Relaxed structures: Ni3Sn with In on 3 of 6 Sn sites

The cell and atoms relaxed within their starting symmetry. The learned potential PET-MAD chose the sites of any additives.

The crystal (In3Ni18Sn3), relaxed in r2SCAN:
{"group": "C2", "cell": {"a": 9.901, "b": 9.118, "c": 6.729, "beta": 96.4}, "sites": [["In", "2b", 0, 0.9178, 0.5], ["In", "4c", 0.1666, 0.2495, 0.335], ["Ni", "2a", 0, 0.2421, 0], ["Ni", "2b", 0, 0.4267, 0.5], ["Ni", "4c", 0.0783, 0.6622, 0.659], ["Ni", "4c", 0.0794, 0.0044, 0.1565], ["Ni", "4c", 0.0867, 0.504, 0.1725], ["Ni", "4c", 0.089, 0.1618, 0.6789], ["Ni", "4c", 0.166, 0.7408, 0.3313], ["Ni", "4c", 0.1673, 0.9252, 0.8353], ["Ni", "4c", 0.244, 0.5048, 0.4895], ["Ni", "4c", 0.2471, 0.1624, 0.9927], ["Sn", "2a", 0, 0.7511, 0], ["Sn", "4c", 0.1667, 0.4161, 0.8316]]}
